Relaxed surfaces of AlPd4 (I4/m)

Miller indices refer to the conventional cell with roughly a = 6.1 Å, c = 3.8 Å. A slab's termination, or an adsorbate's site, needn't be the most stable one. Unless it was free, the lattice is the bulk crystal's, which may come from another functional.

A (121) slab (4 Al and 16 Pd atoms), relaxed in RPBE:
20
Lattice="4.8186 0 0 -2.3338 6.9982 0 0 0 21.1477" pbc="T T F"
Pd 1.613 2.647 7.113
Pd -0.753 3.999 7.127
Pd -0.74 6.92 7.118
Pd 1.643 5.474 7.157
Al 4.021 1.258 7.405
Al 0.839 4.115 9.349
Pd 3.207 2.749 9.411
Pd -1.487 5.507 9.387
Pd 0.817 1.329 9.47
Pd 0.92 6.875 9.488
Pd 2.44 1.416 11.737
Pd 0.012 2.835 11.678
Pd 2.393 4.287 11.66
Al -0.011 0.049 11.799
Pd -0.019 5.655 11.761
Al 1.626 2.906 13.743
Pd 1.581 0.165 14.021
Pd 4.034 1.518 14.035
Pd -0.765 4.242 14.03
Pd 1.67 5.689 13.991

A (121) slab with H added as an adsorbate (8 Al, 1 H and 32 Pd atoms), relaxed in RPBE with the first 20 atoms held:
41
Lattice="2.4849 6.9982 0 -9.6373 0 0 0 0 21.1477" pbc="T T F"
Pd -8.024 2.647 5.863
Pd -3.205 2.647 5.863
Pd -5.572 3.999 5.877
Pd -0.753 3.999 5.877
Pd -3.176 5.474 5.907
Pd 1.643 5.474 5.907
Pd -5.559 6.92 5.868
Pd -0.74 6.92 5.868
Al -5.617 1.258 6.155
Al -0.798 1.258 6.155
Al -3.98 4.115 8.099
Al 0.839 4.115 8.099
Pd -6.305 5.507 8.137
Pd -1.487 5.507 8.137
Pd -8.821 1.329 8.22
Pd -4.002 1.329 8.22
Pd -6.431 2.749 8.161
Pd -1.612 2.749 8.161
Pd -3.898 6.875 8.238
Pd 0.92 6.875 8.238
Pd -4.805 2.819 10.435
Pd 0.012 2.807 10.45
Pd -7.237 4.268 10.409
Pd -2.426 4.275 10.408
Al -4.83 0.026 10.546
Al -0.013 0.027 10.539
Pd -7.193 1.396 10.482
Pd -2.388 1.399 10.496
Pd -4.826 5.638 10.512
Pd -0.012 5.627 10.494
Al -7.995 2.867 12.49
Al -3.191 2.882 12.499
Pd 1.684 5.647 12.737
Pd -8.062 0.135 12.764
Pd -3.231 0.109 12.786
Pd -5.605 1.485 12.785
Pd -0.795 1.475 12.786
Pd -5.581 4.213 12.78
Pd -0.769 4.204 12.796
Pd -3.171 5.649 12.79
H -1.545 5.67 13.627

A (121) slab with H added as an adsorbate (8 Al, 1 H and 32 Pd atoms), relaxed in RPBE with the first 20 atoms held:
41
Lattice="2.4849 6.9982 0 -9.6373 0 0 0 0 21.1477" pbc="T T F"
Pd -8.024 2.647 5.863
Pd -3.205 2.647 5.863
Pd -5.572 3.999 5.877
Pd -0.753 3.999 5.877
Pd -3.176 5.474 5.907
Pd 1.643 5.474 5.907
Pd -5.559 6.92 5.868
Pd -0.74 6.92 5.868
Al -5.617 1.258 6.155
Al -0.798 1.258 6.155
Al -3.98 4.115 8.099
Al 0.839 4.115 8.099
Pd -6.305 5.507 8.137
Pd -1.487 5.507 8.137
Pd -8.821 1.329 8.22
Pd -4.002 1.329 8.22
Pd -6.431 2.749 8.161
Pd -1.612 2.749 8.161
Pd -3.898 6.875 8.238
Pd 0.92 6.875 8.238
Pd -4.796 2.824 10.432
Pd 0.021 2.828 10.428
Pd -7.234 4.274 10.419
Pd -2.411 4.279 10.415
Al -4.822 0.033 10.546
Pd -7.187 1.399 10.483
Pd -2.363 1.406 10.488
Pd -4.825 5.641 10.505
Pd 0.001 5.641 10.5
Al 0.001 0.03 10.557
Al -8.008 2.867 12.493
Al -3.185 2.889 12.491
Pd -3.145 5.662 12.748
Pd -8.041 0.135 12.814
Pd -3.248 0.145 12.76
Pd -5.604 1.49 12.78
Pd -0.775 1.51 12.83
Pd -5.576 4.21 12.774
Pd -0.75 4.237 12.764
Pd 1.674 5.68 12.783
H -0.006 0.052 13.701

A (121) slab with H added as an adsorbate (8 Al, 1 H and 32 Pd atoms), relaxed in RPBE with the first 20 atoms held:
41
Lattice="2.4849 6.9982 0 -9.6373 0 0 0 0 21.1477" pbc="T T F"
Pd -8.024 2.647 5.863
Pd -3.205 2.647 5.863
Pd -5.572 3.999 5.877
Pd -0.753 3.999 5.877
Pd -3.176 5.474 5.907
Pd 1.643 5.474 5.907
Pd -5.559 6.92 5.868
Pd -0.74 6.92 5.868
Al -5.617 1.258 6.155
Al -0.798 1.258 6.155
Al -3.98 4.115 8.099
Al 0.839 4.115 8.099
Pd -6.305 5.507 8.137
Pd -1.487 5.507 8.137
Pd -8.821 1.329 8.22
Pd -4.002 1.329 8.22
Pd -6.431 2.749 8.161
Pd -1.612 2.749 8.161
Pd -3.898 6.875 8.238
Pd 0.92 6.875 8.238
Pd -4.802 2.826 10.425
Pd 0.013 2.819 10.426
Pd -7.234 4.283 10.415
Pd -2.412 4.273 10.417
Al -4.836 0.025 10.522
Al -0.001 0.041 10.524
Pd -7.196 1.407 10.482
Pd -2.392 1.404 10.501
Pd -4.823 5.64 10.503
Pd -0.007 5.646 10.507
Al -8.003 2.88 12.49
Al -3.194 2.896 12.497
Pd -3.153 5.664 12.741
Pd -8.05 0.141 12.759
Pd -3.235 0.137 12.817
Pd -5.583 1.487 12.763
Pd -0.778 1.501 12.769
Pd -5.572 4.215 12.776
Pd -0.747 4.228 12.8
Pd 1.695 5.646 12.794
H 0.043 5.682 13.592

A (121) slab with O added as an adsorbate (8 Al, 1 O and 32 Pd atoms), relaxed in RPBE with the first 20 atoms held:
41
Lattice="2.4849 6.9982 0 -9.6373 0 0 0 0 21.1477" pbc="T T F"
Pd -8.024 2.647 5.863
Pd -3.205 2.647 5.863
Pd -5.572 3.999 5.877
Pd -0.753 3.999 5.877
Pd -3.176 5.474 5.907
Pd 1.643 5.474 5.907
Pd -5.559 6.92 5.868
Pd -0.74 6.92 5.868
Al -5.617 1.258 6.155
Al -0.798 1.258 6.155
Al -3.98 4.115 8.099
Al 0.839 4.115 8.099
Pd -6.305 5.507 8.137
Pd -1.487 5.507 8.137
Pd -8.821 1.329 8.22
Pd -4.002 1.329 8.22
Pd -6.431 2.749 8.161
Pd -1.612 2.749 8.161
Pd -3.898 6.875 8.238
Pd 0.92 6.875 8.238
Pd -4.792 2.81 10.423
Pd 0.045 2.855 10.428
Pd -2.399 4.273 10.406
Al -4.804 0.041 10.509
Pd -7.187 1.393 10.475
Pd -2.357 1.416 10.46
Pd -7.222 4.279 10.471
Pd -4.806 5.621 10.47
Pd 0.005 5.65 10.524
Al 0.006 0.017 10.552
Al -3.15 2.894 12.489
Al -7.889 2.749 12.579
Pd -8.019 0.117 12.746
Pd -0.766 1.467 12.717
Pd -3.108 5.731 12.683
Pd -3.222 0.21 12.752
Pd -5.58 1.505 12.771
Pd -5.445 4.232 12.768
Pd -0.869 4.226 12.826
Pd 1.694 5.754 12.828
O 1.031 3.901 13.716

A (121) slab with O added as an adsorbate (8 Al, 1 O and 32 Pd atoms), relaxed in RPBE with the first 20 atoms held:
41
Lattice="2.4849 6.9982 0 -9.6373 0 0 0 0 21.1477" pbc="T T F"
Pd -8.024 2.647 5.863
Pd -3.205 2.647 5.863
Pd -5.572 3.999 5.877
Pd -0.753 3.999 5.877
Pd -3.176 5.474 5.907
Pd 1.643 5.474 5.907
Pd -5.559 6.92 5.868
Pd -0.74 6.92 5.868
Al -5.617 1.258 6.155
Al -0.798 1.258 6.155
Al -3.98 4.115 8.099
Al 0.839 4.115 8.099
Pd -6.305 5.507 8.137
Pd -1.487 5.507 8.137
Pd -8.821 1.329 8.22
Pd -4.002 1.329 8.22
Pd -6.431 2.749 8.161
Pd -1.612 2.749 8.161
Pd -3.898 6.875 8.238
Pd 0.92 6.875 8.238
Pd -4.8 2.821 10.426
Pd -7.249 4.267 10.414
Pd -2.421 4.264 10.396
Al -4.807 0.033 10.509
Al 0.005 0.059 10.547
Pd -7.183 1.405 10.479
Pd -2.346 1.391 10.497
Pd 0.029 2.811 10.462
Pd -4.835 5.64 10.476
Pd -0.028 5.62 10.495
Al -3.18 2.901 12.484
Al -7.798 2.895 12.575
Pd -8.067 0.145 12.733
Pd -3.238 0.143 12.74
Pd -3.166 5.736 12.676
Pd 1.678 5.78 12.664
Pd -5.561 1.515 12.773
Pd -5.552 4.264 12.762
Pd -0.911 1.574 12.945
Pd -0.893 4.291 12.857
O 0.524 2.972 13.76
